Relaxed crystal structures

PdCd3 (I4/mmm), relaxed in r2SCAN:
{"group": "I4/mmm", "cell": {"a": 4.114, "c": 8.767}, "sites": [["Pd", "2a", 0, 0, 0], ["Cd", "2b", 0, 0, 0.5], ["Cd", "4d", 0, 0.5, 0.25]]}

Na3Pd (Fm-3m), relaxed in r2SCAN:
{"group": "Fm-3m", "cell": {"a": 7.146}, "sites": [["Na", "4a", 0, 0, 0], ["Na", "8c", 0.25, 0.25, 0.25], ["Pd", "4b", 0.5, 0.5, 0.5]]}

Nb3Pd (Cmmm), relaxed in r2SCAN:
{"group": "Cmmm", "cell": {"a": 3.423, "b": 4.411, "c": 9.057}, "sites": [["Nb", "2a", 0, 0, 0], ["Nb", "4l", 0, 0.5, 0.2601], ["Pd", "2d", 0, 0, 0.5]]}

PdAl3 (P21/m), relaxed in r2SCAN:
{"group": "P2_1/m", "cell": {"a": 3.192, "b": 8.291, "c": 4.956, "beta": 107.72}, "sites": [["Pd", "2e", 0.2339, 0.25, 0.4764], ["Al", "2e", 0.9501, 0.25, 0.9174], ["Al", "4f", 0.3627, 0.5345, 0.7319]]}

Li3Pd (Fm-3m), relaxed in r2SCAN:
{"group": "Fm-3m", "cell": {"a": 6.14}, "sites": [["Li", "4a", 0, 0, 0], ["Li", "8c", 0.25, 0.25, 0.25], ["Pd", "4b", 0.5, 0.5, 0.5]]}

PdZn3 (I4/mmm), relaxed in r2SCAN:
{"group": "I4/mmm", "cell": {"a": 3.711, "c": 8.059}, "sites": [["Pd", "2a", 0, 0, 0], ["Zn", "2b", 0, 0, 0.5], ["Zn", "4d", 0, 0.5, 0.25]]}

Ni3Pd (I4/mmm), relaxed in r2SCAN:
{"group": "I4/mmm", "cell": {"a": 3.61, "c": 7.205}, "sites": [["Ni", "2a", 0, 0, 0], ["Ni", "4d", 0, 0.5, 0.25], ["Pd", "2b", 0, 0, 0.5]]}

PdAg3 (I4/mmm), relaxed in r2SCAN:
{"group": "I4/mmm", "cell": {"a": 4.075, "c": 7.993}, "sites": [["Pd", "2a", 0, 0, 0], ["Ag", "2b", 0, 0, 0.5], ["Ag", "4d", 0, 0.5, 0.25]]}

PdAu3 (I4/mmm), relaxed in r2SCAN:
{"group": "I4/mmm", "cell": {"a": 4.129, "c": 7.894}, "sites": [["Pd", "2a", 0, 0, 0], ["Au", "2b", 0, 0, 0.5], ["Au", "4d", 0, 0.5, 0.25]]}

Tc3Pd (P63/mmc), relaxed in r2SCAN:
{"group": "P6_3/mmc", "cell": {"a": 5.499, "c": 4.36}, "sites": [["Tc", "6h", 0.8423, 0.6846, 0.25], ["Pd", "2c", "1/3", "2/3", 0.25]]}

Tc (P63/mmc), relaxed in r2SCAN:
{"group": "P6_3/mmc", "cell": {"a": 2.736, "c": 4.38}, "sites": [["Tc", "2c", "1/3", "2/3", 0.25]]}

Re3Pd (P63/mmc), relaxed in r2SCAN:
{"group": "P6_3/mmc", "cell": {"a": 5.525, "c": 4.407}, "sites": [["Re", "6h", 0.8402, 0.6804, 0.25], ["Pd", "2c", "1/3", "2/3", 0.25]]}

Rh3Pd (P4/mmm), relaxed in r2SCAN:
{"group": "P4/mmm", "cell": {"a": 2.704, "c": 7.672}, "sites": [["Rh", "1a", 0, 0, 0], ["Rh", "2h", 0.5, 0.5, 0.2412], ["Pd", "1b", 0, 0, 0.5]]}
